Relaxed structures from a DFT study of Pt on Si's site in SiGe (F-43m)

They can include metastable forms and reference structures, such as a clean host or a free molecule. Learned potentials proposed many of the starting structures, and made any amorphous part.

A periodic cell (Ge128PtSi127), relaxed in DD-r2SCAN (7.7% exact exchange):
256
Lattice="-11.0769 11.0769 11.0769 11.0769 -11.0769 11.0769 11.0769 11.0769 -11.0769" pbc="T T T"
Si 6.933 9.684 -6.932
Si 12.462 9.686 -6.92
Ge 8.319 11.073 -5.553
Ge 8.311 5.534 -5.532
Ge 13.849 5.555 -5.497
Ge 11.077 8.299 -5.537
Si 4.156 4.155 -4.156
Si 6.922 6.923 -4.155
Si 9.691 9.689 -4.156
Si 6.936 12.464 -4.179
Si 9.68 4.166 -4.116
Si 15.234 4.157 -4.129
Si 12.458 6.937 -4.127
Ge 2.769 2.771 -2.771
Ge 5.534 5.545 -2.767
Ge 8.301 8.311 -2.767
Ge 5.554 11.074 -2.809
Ge 11.074 11.077 -2.771
Ge 8.298 13.845 -2.77
Ge 5.534 16.611 -2.775
Ge 2.768 19.376 -2.77
Ge 8.295 2.773 -2.746
Ge 13.849 2.772 -2.747
Ge 11.073 5.55 -2.746
Si 4.166 12.474 -1.455
Si 4.144 1.386 -1.377
Si 9.685 1.384 -1.37
Si 15.237 1.385 -1.37
Si 1.385 4.16 -1.387
Si 6.909 4.162 -1.373
Si 12.462 4.161 -1.37
Si 4.143 6.935 -1.389
Si 9.684 6.936 -1.373
Si 6.91 9.702 -1.389
Si 9.685 12.46 -1.387
Si 6.903 15.221 -1.381
Si 4.143 17.98 -1.381
Ge 2.697 11.147 -0.14
Ge 8.297 -0.005 0.007
Ge 13.852 -0.007 0.007
Ge 19.396 -0.004 0.006
Ge 0.006 2.774 0.001
Ge 5.526 2.773 0.006
Ge 11.07 2.776 0.007
Ge 16.625 2.774 0.007
Ge 2.763 5.55 -0.001
Ge 13.851 5.548 0.007
Ge 8.285 5.56 0.005
Ge 0.014 8.339 -0.001
Ge 11.072 8.319 0.006
Ge 5.49 8.356 0
Ge 8.295 11.082 -0.001
Ge 5.506 13.831 -0.001
Ge 2.754 16.583 -0.001
Ge 0.005 19.373 -0.001
Si 1.384 1.384 1.385
Si 6.912 1.384 1.385
Si 12.461 1.384 1.385
Si 18.01 1.384 1.385
Si -1.375 4.162 1.384
Si 4.143 4.162 1.386
Si 9.678 4.168 1.384
Si 15.244 4.168 1.385
Si 1.384 6.941 1.385
Si 12.461 6.933 1.385
Si 6.89 6.956 1.383
Si 9.683 9.702 1.386
Si -1.299 9.778 1.404
Si 4.067 9.778 1.366
Pt 1.383 12.465 1.385
Si 6.904 12.461 1.385
Si -1.299 15.144 1.365
Si 4.067 15.144 1.404
Si 1.384 17.982 1.385
Si -1.375 20.76 1.386
Ge 0.006 -0.005 2.769
Ge 5.526 -0.004 2.763
Ge 11.07 -0.007 2.763
Ge 16.625 -0.005 2.763
Ge -2.758 2.773 2.764
Ge 2.762 2.774 2.768
Ge 8.297 2.774 2.763
Ge 13.852 2.776 2.763
Ge 0.005 5.55 2.771
Ge 11.071 5.548 2.763
Ge 5.525 5.553 2.767
Ge 2.754 8.339 2.771
Ge 8.292 8.321 2.767
Ge -2.722 8.356 2.77
Ge 5.507 11.091 2.771
Ge -2.738 13.831 2.77
Ge 8.295 13.841 2.771
Ge 0.014 16.583 2.771
Ge 5.49 16.567 2.77
Ge -2.756 19.369 2.767
Ge 2.763 19.373 2.771
Ge 0.071 11.146 2.911
Ge 2.7 13.775 2.914
Si 6.909 -1.393 4.142
Si 12.462 -1.392 4.14
Si -1.375 1.386 4.147
Si 4.143 1.383 4.147
Si 9.685 1.385 4.14
Si 15.237 1.384 4.14
Si -4.141 4.162 4.143
Si 6.912 4.162 4.144
Si 12.46 4.161 4.14
Si 9.684 6.933 4.144
Si 1.383 4.16 4.157
Si -1.375 6.935 4.159
Si 4.144 6.942 4.151
Si -4.142 9.702 4.159
Si 1.397 9.678 4.226
Si 6.903 9.702 4.151
Si 4.168 12.448 4.227
Si -1.398 12.474 4.225
Si 9.685 12.463 4.157
Si -4.134 15.221 4.15
Si 1.372 15.244 4.226
Si 6.911 15.221 4.159
Si -1.375 17.98 4.15
Si 4.144 17.988 4.159
Ge 5.535 -2.776 5.537
Ge 11.073 -2.781 5.515
Ge 16.621 -2.776 5.525
Ge 2.769 -0.003 5.54
Ge 8.295 -0.004 5.515
Ge 13.848 -0.003 5.517
Ge 0 2.771 5.54
Ge 5.526 2.772 5.523
Ge 11.073 2.772 5.517
Ge 16.627 2.773 5.516
Ge -2.766 5.545 5.537
Ge 2.768 5.547 5.54
Ge 8.301 5.545 5.524
Ge 13.849 5.55 5.515
Ge -5.532 8.311 5.537
Ge 5.534 8.312 5.545
Ge 11.073 8.32 5.523
Ge 8.299 11.078 5.54
Ge -5.53 13.845 5.54
Ge -0.004 8.291 5.58
Ge -2.786 11.074 5.579
Ge 2.782 11.064 5.597
Ge 5.556 13.849 5.581
Ge -0.013 13.859 5.597
Si 9.691 -6.921 6.926
Si 6.922 -4.155 6.925
Si 12.458 -4.168 6.897
Si 4.156 -1.386 6.926
Si 9.68 -1.397 6.885
Si 15.234 -1.389 6.899
Si 1.384 1.384 6.923
Si 6.908 1.381 6.896
Si 12.461 1.384 6.891
Si -1.388 4.155 6.926
Si 4.154 4.156 6.92
Si 9.688 4.158 6.899
Si 15.242 4.166 6.885
Si -4.154 6.923 6.925
Si 1.387 6.909 6.95
Si 6.923 6.922 6.922
Si 12.464 6.937 6.897
Si -6.922 9.689 6.926
Si -1.389 9.688 6.947
Si 9.689 9.691 6.92
Si -4.168 12.464 6.949
Si 4.166 9.68 6.962
Si 1.384 12.461 6.955
Si 6.937 12.458 6.95
Ge 11.063 -0.013 8.25
Ge 13.858 2.782 8.25
Ge 8.319 -8.305 8.323
Ge 5.544 -5.532 8.322
Ge 11.077 -5.53 8.307
Ge 2.772 -2.757 8.323
Ge 8.311 -2.765 8.302
Ge 13.849 -2.786 8.267
Ge 5.547 0.001 8.307
Ge 2.771 2.769 8.306
Ge 8.289 2.772 8.266
Ge -0.004 5.526 8.323
Ge 5.544 5.535 8.309
Ge 11.073 5.556 8.266
Ge -2.776 8.301 8.322
Ge 2.772 8.295 8.331
Ge 8.31 8.301 8.309
Ge -5.551 11.073 8.323
Ge -0.003 11.074 8.33
Ge 5.55 11.073 8.331
Ge 11.077 11.074 8.306
Si 12.448 -1.398 9.621
Si 9.677 1.372 9.619
Si 12.473 4.168 9.62
Si 9.702 -9.694 9.7
Si 6.933 -6.915 9.702
Si 4.161 -4.144 9.702
Si 9.701 -4.135 9.696
Si 1.383 -1.375 9.7
Si 6.942 -1.375 9.696
Si 4.16 1.386 9.69
Si 1.385 4.144 9.7
Si 6.935 4.144 9.687
Si -1.393 6.913 9.702
Si 4.161 6.91 9.704
Si 9.701 6.911 9.687
Si -4.165 9.684 9.702
Si 1.383 9.685 9.707
Si 6.936 9.684 9.704
Si 12.46 9.686 9.69
Ge 11.146 2.699 10.932
Ge 8.32 -5.524 11.079
Ge 5.553 -2.756 11.079
Ge 2.773 0.007 11.078
Ge 8.339 0.015 11.076
Ge -0.005 2.762 11.078
Ge 5.55 2.764 11.076
Ge -2.785 5.525 11.079
Ge 2.773 5.526 11.083
Ge 8.355 5.49 11.076
Ge -5.552 8.293 11.079
Ge -0.005 8.298 11.084
Ge 5.56 8.285 11.082
Ge -8.315 11.072 11.078
Si 6.955 -4.121 12.464
Si 4.162 -1.375 12.461
Si 1.384 1.385 12.462
Si 6.941 1.384 12.462
Si -1.394 4.144 12.461
Si 4.162 4.144 12.463
Si -4.187 6.89 12.464
Si 1.384 6.912 12.462
Si 6.955 6.89 12.46
Si -6.933 9.683 12.461
Si -1.399 9.678 12.462
Si 4.167 9.678 12.461
Ge 5.56 -5.516 13.841
Ge 2.773 -2.758 13.84
Ge -0.005 0.007 13.845
Ge 5.55 0.005 13.847
Ge 2.773 2.762 13.846
Ge -0.005 5.526 13.84
Ge 5.553 5.525 13.844
Ge -2.792 8.285 13.841
Ge 2.774 8.298 13.84
Si 4.161 -4.141 15.219
Si 1.385 -1.375 15.224
Si 4.16 1.383 15.234
Si 1.383 4.144 15.224
Si -1.393 6.91 15.219
Si 4.161 6.913 15.221
Ge 2.771 0 16.617
Ge -0.003 2.769 16.617
Ge -2.776 5.535 16.614
Ge 2.772 5.526 16.601
Si 1.384 1.384 18

A periodic cell (Ge128PtSi127, charge -1, net moment 1 μB), relaxed in DD-r2SCAN (7.7% exact exchange):
256
Lattice="-11.0769 11.0769 11.0769 11.0769 -11.0769 11.0769 11.0769 11.0769 -11.0769" pbc="T T T"
Si 9.694 9.694 -9.691
Ge 8.309 8.311 -8.306
Si 9.696 6.928 -6.924
Si 15.225 6.925 -6.919
Si 6.922 9.693 -6.923
Si 9.689 12.461 -6.917
Si 6.923 15.227 -6.925
Ge 8.317 5.538 -5.539
Ge 13.841 5.557 -5.519
Ge 5.538 8.306 -5.539
Ge 11.074 8.313 -5.532
Ge 8.299 11.079 -5.532
Si 15.225 4.158 -4.152
Si 6.924 6.92 -4.156
Si 9.696 4.152 -4.149
Si 12.46 6.94 -4.137
Si 9.685 9.695 -4.148
Si 6.906 12.459 -4.147
Ge 8.309 2.771 -2.766
Ge 13.843 2.771 -2.766
Ge 5.538 5.538 -2.77
Ge 11.074 5.545 -2.764
Ge 8.294 8.313 -2.764
Ge 5.507 11.086 -2.757
Ge 11.071 11.079 -2.762
Ge 8.29 13.842 -2.76
Ge 5.532 16.617 -2.771
Si 9.694 1.386 -1.382
Si 15.227 1.386 -1.382
Si 6.921 4.154 -1.384
Si 12.464 4.161 -1.381
Si 4.148 6.921 -1.388
Si 9.685 6.929 -1.382
Si 6.898 9.696 -1.381
Si 4.089 12.455 -1.365
Si 9.679 12.459 -1.378
Si 6.896 15.221 -1.375
Ge 0.135 13.955 -0.109
Ge 2.767 0.001 -0.002
Ge 8.31 0.001 0.002
Ge 13.844 -0.002 0.002
Ge 19.387 0.001 0.001
Ge 5.537 2.768 0
Ge 11.077 2.774 0.001
Ge 16.614 2.769 0.001
Ge 2.766 5.535 -0.002
Ge 8.299 5.545 0.002
Ge 13.851 5.548 0.001
Ge 0.001 8.302 0.001
Ge 5.507 8.32 0.009
Ge 11.071 8.315 0.002
Ge 2.654 11.088 0.011
Ge 8.285 11.08 0.003
Ge 5.491 13.842 0.005
Ge 2.766 16.633 -0.019
Si -1.323 15.221 1.342
Si 4.151 -1.382 1.386
Si 1.382 1.385 1.385
Si 6.923 1.385 1.385
Si 12.459 1.385 1.385
Si 18 1.385 1.385
Si -1.383 4.152 1.384
Si 4.151 4.151 1.384
Si 9.689 4.159 1.384
Si 15.231 4.156 1.385
Si 1.384 6.917 1.388
Si 6.906 6.93 1.382
Si 12.462 6.931 1.383
Si -1.323 9.702 1.427
Si 4.089 9.712 1.378
Si 9.679 9.698 1.382
Pt 1.234 12.462 1.385
Si 6.889 12.462 1.385
Si 4.089 15.211 1.391
Si 1.384 18.006 1.381
Ge 2.766 -2.766 2.771
Ge 0 0.001 2.775
Ge 5.537 0.001 2.769
Ge 11.077 -0.005 2.769
Ge 16.614 0 2.769
Ge -2.767 2.768 2.768
Ge 2.767 2.768 2.772
Ge 8.31 2.768 2.768
Ge 13.844 2.771 2.768
Ge 0 5.533 2.774
Ge 5.537 5.532 2.769
Ge 11.074 5.547 2.766
Ge -2.751 8.308 2.769
Ge 2.766 8.29 2.789
Ge 8.29 8.316 2.765
Ge 5.491 11.081 2.765
Ge -2.695 13.827 2.751
Ge 2.654 13.835 2.758
Ge 8.285 13.843 2.766
Ge 0.001 16.621 2.768
Ge 5.507 16.603 2.761
Ge 0.135 10.968 2.878
Si 12.459 4.16 4.149
Si 9.684 6.935 4.144
Si 6.896 9.702 4.145
Si -1.323 12.419 4.144
Si 4.089 12.468 4.134
Si 9.679 12.464 4.148
Si -4.108 15.211 4.135
Si 1.387 -1.382 4.162
Si 6.921 -1.385 4.154
Si 12.464 -1.392 4.151
Si 4.154 1.385 4.156
Si 9.694 1.384 4.152
Si 15.227 1.383 4.151
Si 1.382 4.149 4.161
Si 6.923 4.152 4.15
Si -1.385 6.911 4.166
Si 4.155 6.909 4.159
Si -4.137 9.691 4.155
Si 6.898 15.227 4.15
Si 1.375 15.255 4.178
Si 1.391 9.579 4.267
Ge 5.538 -2.768 5.54
Ge 11.074 -2.776 5.533
Ge 2.774 0.001 5.548
Ge 8.309 -0.002 5.536
Ge 13.843 -0.002 5.535
Ge -0.003 2.765 5.547
Ge 5.543 2.766 5.54
Ge 11.077 2.773 5.533
Ge 16.614 2.769 5.532
Ge -2.773 5.529 5.543
Ge 8.304 5.543 5.529
Ge 13.847 5.55 5.527
Ge -5.531 8.311 5.536
Ge 5.532 8.306 5.54
Ge 11.072 8.344 5.502
Ge -2.751 11.077 5.538
Ge 8.29 11.081 5.53
Ge -5.514 13.846 5.527
Ge 0.001 13.845 5.544
Ge 5.507 13.837 5.526
Ge 2.77 5.527 5.55
Ge -0.008 8.231 5.616
Ge 2.766 11.058 5.556
Si 6.924 -4.151 6.926
Si 12.46 -4.17 6.907
Si 4.166 -1.38 6.935
Si 9.696 -1.383 6.919
Si 15.225 -1.389 6.921
Si 1.385 1.383 6.932
Si 6.934 1.389 6.924
Si 12.461 1.388 6.917
Si -1.393 4.144 6.936
Si 4.159 4.147 6.929
Si 9.691 4.166 6.911
Si 15.232 4.159 6.909
Si -4.155 6.921 6.925
Si 6.922 6.925 6.921
Si 12.462 6.975 6.871
Si -6.918 9.699 6.917
Si -1.385 9.68 6.936
Si 4.155 9.687 6.938
Si 9.684 9.702 6.911
Si -4.143 12.457 6.923
Si 1.384 12.458 6.929
Si 6.906 12.465 6.916
Si -6.911 15.226 6.912
Si 1.385 6.871 6.975
Ge 11.069 5.616 8.231
Ge 5.538 -5.537 8.309
Ge 11.074 -5.544 8.301
Ge 2.773 -2.757 8.32
Ge 8.317 -2.768 8.309
Ge 13.841 -2.788 8.289
Ge 5.563 0 8.32
Ge 11.077 0.001 8.302
Ge 2.776 2.762 8.317
Ge 8.326 2.769 8.309
Ge 13.842 2.788 8.29
Ge -0.005 5.502 8.344
Ge 5.546 5.535 8.311
Ge -2.773 8.303 8.318
Ge 2.77 8.296 8.32
Ge 8.304 8.317 8.303
Ge -5.534 11.08 8.306
Ge 0 11.073 8.313
Ge 5.537 11.077 8.315
Ge 8.299 13.844 8.302
Si 12.468 4.267 9.579
Si 6.921 -6.924 9.693
Si 12.464 -6.926 9.685
Si 9.696 -4.158 9.694
Si 4.166 -4.142 9.697
Si 1.385 -1.376 9.701
Si 6.969 -1.365 9.712
Si 12.452 -1.409 9.668
Si 4.17 1.383 9.699
Si 9.754 1.427 9.702
Si 1.387 4.131 9.716
Si 6.94 4.155 9.691
Si -6.922 6.937 9.688
Si -1.393 6.911 9.702
Si 4.159 6.917 9.7
Si 9.691 6.935 9.68
Si -4.154 9.695 9.697
Si 1.382 9.686 9.697
Si 6.923 9.696 9.695
Si -6.923 12.462 9.69
Si 9.689 12.462 9.687
Ge 11.077 -8.308 11.072
Ge 8.309 -5.542 11.076
Ge 5.563 -2.758 11.078
Ge 2.777 0.004 11.081
Ge 8.381 0.019 11.096
Ge -0.008 2.758 11.088
Ge 5.562 2.766 11.081
Ge -2.787 5.53 11.081
Ge 2.776 5.529 11.084
Ge 8.326 5.538 11.077
Ge -5.54 8.314 11.077
Ge -0.003 8.299 11.081
Ge 5.543 8.306 11.08
Ge 11.077 8.313 11.073
Si 6.934 -4.153 12.466
Si 4.17 -1.379 12.461
Si 1.386 1.385 12.462
Si 6.96 1.385 12.462
Si -1.398 4.148 12.464
Si 4.17 4.148 12.463
Si -4.171 6.916 12.465
Si 1.385 6.915 12.463
Si 6.934 6.923 12.458
Si -1.388 9.687 12.463
Si 4.154 9.69 12.462
Ge 5.543 -5.537 13.843
Ge 2.776 -2.76 13.839
Ge -0.008 0.011 13.835
Ge 5.562 0.004 13.843
Ge 2.778 2.765 13.843
Ge -0.006 5.532 13.844
Ge 5.563 5.527 13.846
Ge -2.778 8.301 13.844
Ge 2.774 8.298 13.845
Si 4.159 -4.148 15.224
Si 1.387 -1.362 15.208
Si 4.17 1.386 15.225
Si 1.385 4.145 15.222
Si -1.392 6.917 15.228
Si 4.166 6.912 15.226
Ge 2.776 0.007 16.606
Ge -0.006 2.767 16.609
Ge -2.783 5.533 16.61
Ge 2.773 5.526 16.603
Si 1.385 1.386 17.992
Si -1.392 4.151 17.994
Ge 2.77 -2.757 19.373
Ge -0.003 0.004 19.376
Ge 2.774 2.768 19.375
Si 1.382 -1.38 20.763

A periodic cell (Ge128PtSi127, charge +1, net moment 1 μB), relaxed in r2SCAN:
256
Lattice="-11.0934 11.0934 11.0934 11.0934 -11.0934 11.0934 11.0934 11.0934 -11.0934" pbc="T T T"
Si 9.707 9.703 -9.705
Ge 11.091 11.09 -8.318
Si 6.934 9.705 -6.933
Si 12.478 9.703 -6.934
Ge 11.093 8.313 -5.55
Ge 5.547 8.32 -5.546
Ge 8.316 11.09 -5.543
Ge 5.547 13.868 -5.549
Si 4.157 4.163 -4.156
Si 9.704 4.163 -4.154
Si 15.258 4.159 -4.151
Si 6.932 6.935 -4.159
Si 12.476 6.929 -4.161
Si 9.706 9.704 -4.161
Si 6.929 12.487 -4.156
Ge 2.773 2.773 -2.772
Ge 8.318 2.775 -2.77
Ge 13.869 2.774 -2.767
Ge 11.092 5.547 -2.77
Ge 5.545 5.551 -2.772
Ge 2.775 8.331 -2.768
Ge 8.319 8.32 -2.774
Ge 13.866 8.317 -2.775
Ge 5.54 11.089 -2.766
Ge 5.546 16.637 -2.773
Ge 2.773 19.407 -2.769
Si 4.162 1.388 -1.389
Si 9.703 1.387 -1.383
Si 15.256 1.387 -1.382
Si 1.387 4.161 -1.385
Si 6.929 4.163 -1.384
Si 12.478 4.16 -1.384
Si 4.155 6.941 -1.381
Si 9.705 6.936 -1.384
Si 15.249 6.931 -1.385
Si 6.934 9.712 -1.382
Si 12.478 9.705 -1.389
Si 4.153 12.509 -1.378
Si 4.156 18.015 -1.382
Si 1.388 20.797 -1.385
Ge 8.316 -0.002 0.001
Ge 13.867 0 0.001
Ge 19.416 -0.002 0.004
Ge 0.004 2.775 0.005
Ge 5.545 2.773 0
Ge 11.09 2.774 0.001
Ge 16.642 2.773 0.003
Ge 2.772 5.548 0.001
Ge 13.865 5.546 0.002
Ge 8.316 5.551 -0.001
Ge 5.544 8.329 -0.002
Ge 11.094 8.32 0
Ge 2.764 11.104 0.016
Ge 8.326 11.096 0.001
Ge 5.559 13.87 0.006
Ge 2.765 16.622 0.009
Ge 0 19.41 0.001
Si 15.254 -1.388 1.389
Si 1.386 1.385 1.387
Si 6.93 1.386 1.386
Si 12.479 1.388 1.387
Si 18.029 1.386 1.388
Si -1.386 4.161 1.388
Si 4.158 4.161 1.386
Si 9.703 4.162 1.388
Si 15.256 4.162 1.385
Si 1.386 6.936 1.387
Si 6.93 6.939 1.393
Si 12.479 6.933 1.387
Si 4.159 9.722 1.413
Si 9.71 9.707 1.387
Si 6.943 12.48 1.39
Pt 1.386 12.56 1.387
Si 4.163 15.24 1.39
Si 1.386 18.022 1.387
Ge 8.318 -2.776 2.774
Ge 13.866 -2.773 2.772
Ge 5.543 -0.002 2.77
Ge 11.091 0 2.773
Ge 16.643 -0.002 2.773
Ge -2.773 2.773 2.774
Ge 2.769 2.774 2.769
Ge 8.317 2.773 2.771
Ge 13.869 2.774 2.773
Ge 0 5.548 2.773
Ge 5.545 5.547 2.772
Ge 11.094 5.546 2.772
Ge -2.771 8.329 2.776
Ge 2.776 8.316 2.776
Ge 8.326 8.32 2.774
Ge 13.865 8.32 2.774
Ge 0.009 11.104 2.758
Ge 5.567 11.095 2.787
Ge 2.847 13.824 2.841
Ge 0.007 16.622 2.765
Ge -2.77 19.407 2.774
Ge 2.772 19.41 2.772
Si 4.159 -4.161 4.16
Si 15.25 -4.157 4.162
Si 6.929 -1.389 4.155
Si 12.48 -1.386 4.157
Si -1.389 1.388 4.162
Si 4.15 1.383 4.151
Si 9.703 1.387 4.156
Si 15.256 1.387 4.157
Si -4.157 4.163 4.158
Si 1.385 4.161 4.159
Si 6.93 4.159 4.157
Si 12.481 4.16 4.157
Si -1.382 6.941 4.155
Si 4.164 6.931 4.164
Si 9.71 6.931 4.159
Si 1.412 9.725 4.155
Si 6.947 9.701 4.169
Si -1.381 12.509 4.152
Si 4.221 12.466 4.22
Si 1.39 15.237 4.158
Si -1.383 18.015 4.156
Ge 5.546 -2.774 5.547
Ge 11.093 -2.773 5.542
Ge 2.769 -0.002 5.543
Ge 8.313 0 5.539
Ge 13.866 0.002 5.542
Ge 0 2.773 5.545
Ge 5.53 2.776 5.531
Ge 11.09 2.774 5.541
Ge 2.771 5.547 5.545
Ge 8.316 5.549 5.541
Ge 13.867 5.547 5.544
Ge -2.772 5.551 5.545
Ge -5.547 8.32 5.548
Ge -0.003 8.331 5.542
Ge 5.548 8.321 5.549
Ge 11.093 8.317 5.549
Ge -2.768 11.089 5.54
Ge -2.774 16.638 5.546
Ge 2.783 16.635 5.549
Ge 8.326 -5.544 5.55
Ge 13.867 -5.542 5.551
Ge 2.786 11.096 5.565
Ge 8.329 11.093 5.553
Ge 0.005 13.869 5.557
Ge 5.588 13.876 5.588
Si 9.71 -6.934 6.936
Si 6.932 -4.162 6.932
Si 12.473 -4.153 6.938
Si 4.153 -1.39 6.929
Si 9.698 -1.392 6.921
Si 15.249 -1.381 6.933
Si 1.385 1.386 6.931
Si 6.907 1.381 6.908
Si 12.476 1.387 6.925
Si -1.384 4.163 6.93
Si 4.156 4.159 6.931
Si 9.701 4.159 6.925
Si 15.255 4.163 6.928
Si -4.16 6.935 6.933
Si 1.392 6.94 6.929
Si 6.934 6.932 6.935
Si 12.483 6.929 6.935
Si -6.934 9.704 6.935
Si -1.383 9.713 6.934
Si 4.167 9.702 6.946
Si 9.712 9.704 6.938
Si -4.157 12.487 6.93
Si 1.389 12.48 6.942
Si 6.959 12.474 6.959
Ge 8.336 -8.318 8.337
Ge 5.549 -5.544 8.326
Ge 11.095 -5.546 8.322
Ge 8.317 -2.773 8.318
Ge 0.001 -0.002 8.317
Ge 5.537 0 8.314
Ge 11.08 0.002 8.302
Ge -2.77 2.775 8.319
Ge 2.77 2.773 8.317
Ge 8.278 2.783 8.279
Ge 13.86 2.776 8.31
Ge 5.539 5.55 8.317
Ge 11.083 5.542 8.319
Ge -0.001 5.552 8.316
Ge -2.774 8.32 8.319
Ge 2.773 8.32 8.325
Ge 8.319 8.32 8.32
Ge -5.544 11.09 8.317
Ge 0 11.096 8.326
Ge 5.552 11.093 8.328
Si 9.644 1.373 9.647
Si 9.716 -9.71 9.717
Si 6.935 -6.934 9.71
Si 9.702 -4.162 9.703
Si 6.919 -1.392 9.699
Si 12.454 -1.369 9.712
Si -1.384 1.387 9.704
Si 4.155 1.387 9.704
Si 12.475 4.143 9.709
Si -4.154 4.163 9.704
Si 1.388 4.163 9.703
Si 6.923 4.159 9.701
Si -1.384 6.936 9.705
Si 4.158 6.932 9.71
Si 9.706 6.932 9.708
Si -4.162 9.705 9.707
Si 1.386 9.707 9.71
Si 6.937 9.704 9.713
Ge 11.018 2.731 11.026
Ge 8.321 -5.546 11.095
Ge 5.54 -2.774 11.093
Ge 11.09 -2.777 11.091
Ge 2.772 -0.001 11.092
Ge 8.299 0.002 11.08
Ge 0 2.775 11.091
Ge 5.539 2.774 11.091
Ge -2.77 5.548 11.093
Ge 2.771 5.547 11.094
Ge 8.315 5.544 11.084
Ge -5.551 8.313 11.093
Ge 0 8.32 11.095
Ge 5.547 8.318 11.093
Ge -8.319 11.09 11.092
Si 6.935 -4.154 12.474
Si 4.156 -1.386 12.48
Si 9.707 -1.371 12.454
Si 1.386 1.388 12.48
Si 6.923 1.387 12.477
Si 9.703 4.147 12.477
Si -1.384 4.161 12.479
Si 4.156 4.161 12.481
Si -4.16 6.93 12.476
Si 1.386 6.934 12.48
Si 6.932 6.93 12.484
Si -6.935 9.703 12.479
Si -1.389 9.706 12.479
Ge 5.55 -5.543 13.868
Ge 0.001 -0.001 13.869
Ge 5.54 0.002 13.867
Ge -2.767 2.774 13.869
Ge 2.772 2.775 13.87
Ge 8.307 2.777 13.861
Ge -5.543 5.544 13.877
Ge 0.001 5.547 13.866
Ge 5.542 5.548 13.868
Si 6.931 -1.381 15.25
Si 4.161 -4.158 15.251
Si 1.388 -1.389 15.256
Si -1.382 1.387 15.257
Si 4.156 1.387 15.257
Si -4.151 4.159 15.259
Si 1.385 4.163 15.257
Si 6.926 4.163 15.257
Si -1.386 6.932 15.251
Ge 2.771 -0.002 16.644
Ge 0.003 2.773 16.643
Ge 5.542 2.775 16.642
Si 1.387 1.386 18.03
Ge 0.003 -0.002 19.417
